Relaxed structures: Ge/In0.1875Ga0.8125P0.625Sb0.375 on Ge(110)

Each layer is strained to the substrate's lattice, and an alloy is one quasirandom cell.

Bulk In0.1875Ga0.8125P0.625Sb0.375, strained in its (110) plane (13 Ga, 3 In, 10 P and 6 Sb atoms), relaxed in r2SCAN+rVV10:
32
Lattice="7.9903 0 0 0 11.3 0 0 0 8.2711" pbc="T T T"
In 0 0.319 1.033
Ga 4.009 0.25 1.05
Sb 2.086 4.112 1.051
P 5.891 4.074 1.071
Sb 2.065 9.859 1.12
Sb 5.935 9.852 1.071
Ga 4.159 5.613 1.199
In 7.826 5.646 1.174
P 4.037 1.452 3.146
Ga 5.944 2.86 3.118
P 7.956 1.645 3.151
Ga 2.047 2.741 3.249
P 4.049 6.924 3.166
Ga 2.036 8.214 3.153
P 7.946 7.033 3.269
Ga 5.953 8.377 3.272
Ga 4.008 5.482 5.047
Ga 4.125 0.132 5.131
In 7.845 0.133 5.147
P 2.021 4.175 5.106
P 5.973 4.166 5.116
Ga 7.981 5.468 5.052
Sb 2.087 9.877 5.134
P 5.878 9.898 5.097
Ga 5.932 8.639 7.044
Ga 2.052 2.806 7.05
Sb 7.935 7.05 7.106
P 4.035 1.45 7.172
P 7.958 1.659 7.168
Ga 5.939 2.914 7.201
Sb 4.057 6.912 7.22
Ga 2.051 8.466 7.253

A superlattice of the two layers (26 Ga, 64 Ge, 6 In, 20 P and 12 Sb atoms), relaxed in r2SCAN:
128
Lattice="7.9903 0 0 0 11.3 0 0 0 32.5227" pbc="T T T"
Ge 4.004 0.137 0.887
Ge 7.986 0.146 0.945
Ge 2.009 4.208 0.931
Ge 1.996 10.029 0.95
Ge 5.997 10.019 0.88
Ge 5.985 4.195 0.96
Ge 4.008 5.593 1.107
Ge 7.979 5.588 1.079
Ge 3.992 1.503 2.943
Ge 0.005 7.167 2.949
Ge 5.999 8.599 2.899
Ge 0.005 1.502 2.982
Ge 1.997 2.903 2.98
Ge 5.995 2.887 3.003
Ge 3.995 7.183 2.962
Ge 1.997 8.61 2.953
Ge 3.995 0.067 4.936
Ge 5.995 9.959 4.941
Ge 0.002 0.067 4.958
Ge 2.002 4.347 4.951
Ge 5.992 4.344 4.969
Ge 0.001 5.762 4.959
Ge 3.998 5.766 4.965
Ge 1.998 9.958 4.986
Ge 3.999 1.502 6.938
Ge 7.989 1.509 6.94
Ge 2.001 2.921 6.942
Ge 5.991 2.926 6.971
Ge 3.999 7.147 6.978
Ge 7.989 7.15 6.967
Ge 2.001 8.554 6.981
Ge 5.992 8.562 6.952
Ge 0.001 0.096 8.939
Ge 1.999 4.322 8.95
Ge 5.995 9.982 8.943
Ge 3.996 0.095 8.955
Ge 5.994 4.319 8.993
Ge 0.001 5.734 8.956
Ge 3.996 5.735 8.975
Ge 1.997 9.983 8.961
Ge 0.006 1.487 10.947
Ge 1.995 2.909 10.945
Ge 5.998 8.563 10.94
Ge 3.992 1.502 10.97
Ge 5.998 2.896 10.997
Ge 0.003 7.144 10.951
Ge 3.992 7.164 10.962
Ge 1.992 8.577 10.964
Ge 2.013 4.334 12.929
Ge 4.001 5.737 12.946
Ge 7.988 5.723 12.943
Ge 5.982 9.999 12.922
Ge 4.003 0.105 12.987
Ge 7.981 0.097 12.957
Ge 5.98 4.329 12.994
Ge 2.009 9.991 12.965
Ge 5.968 8.504 14.839
Ge 7.969 1.538 14.926
Ge 2.027 2.832 14.852
Ge 7.974 7.145 14.91
Ge 2.038 8.453 14.862
Ge 5.949 2.917 15.017
Ge 4.031 7.041 15
Ge 4.003 1.421 15.063
In 0.011 0.179 17.096
Sb 2.071 4.142 17.105
P 5.901 4.114 17.087
Ga 4.143 5.677 17.055
In 7.834 5.725 17.059
Sb 2.064 9.703 17.139
Ga 3.996 0.124 17.169
Sb 5.935 9.724 17.16
Ga 5.945 2.801 19.113
P 4.041 1.374 19.202
P 7.951 1.564 19.17
P 4.051 6.796 19.168
Ga 2.034 8.059 19.165
Ga 2.045 2.664 19.255
P 7.938 6.908 19.293
Ga 5.948 8.241 19.334
P 2.018 4.069 21.132
P 5.972 4.06 21.137
Ga 4.006 5.369 21.053
Ga 7.979 5.354 21.07
Sb 2.088 9.795 21.098
P 5.877 9.82 21.114
Ga 4.123 0.056 21.178
In 7.847 0.054 21.172
Ga 2.048 2.707 23.078
Sb 7.935 6.964 23.109
Ga 5.934 8.556 23.056
P 4.031 1.356 23.21
P 7.958 1.556 23.207
Ga 5.941 2.808 23.216
Sb 4.054 6.83 23.209
Ga 2.048 8.389 23.231
In 0 0.222 25.345
Ga 4.009 0.157 25.343
Sb 2.082 4.03 25.339
P 5.892 3.992 25.333
Sb 2.066 9.763 25.387
Sb 5.934 9.758 25.36
Ga 4.157 5.525 25.458
In 7.824 5.566 25.453
P 4.037 1.372 27.42
Ga 5.941 2.791 27.378
P 4.053 6.821 27.432
Ga 2.041 8.109 27.412
P 7.951 1.57 27.451
Ga 2.046 2.664 27.54
P 7.944 6.949 27.553
Ga 5.949 8.287 27.559
Ga 4 5.397 29.33
Ga 7.987 5.392 29.337
Ga 4.116 0.03 29.381
In 7.858 0.033 29.426
P 2.009 4.082 29.411
P 5.983 4.083 29.372
Sb 2.084 9.768 29.39
P 5.886 9.796 29.389
P 4.024 1.415 31.373
Ga 2.026 2.797 31.433
Ga 5.979 2.825 31.437
Sb 4.015 6.961 31.433
Sb 7.955 6.981 31.414
Ga 5.969 8.637 31.42
P 7.981 1.494 31.514
Ga 2 8.513 31.62
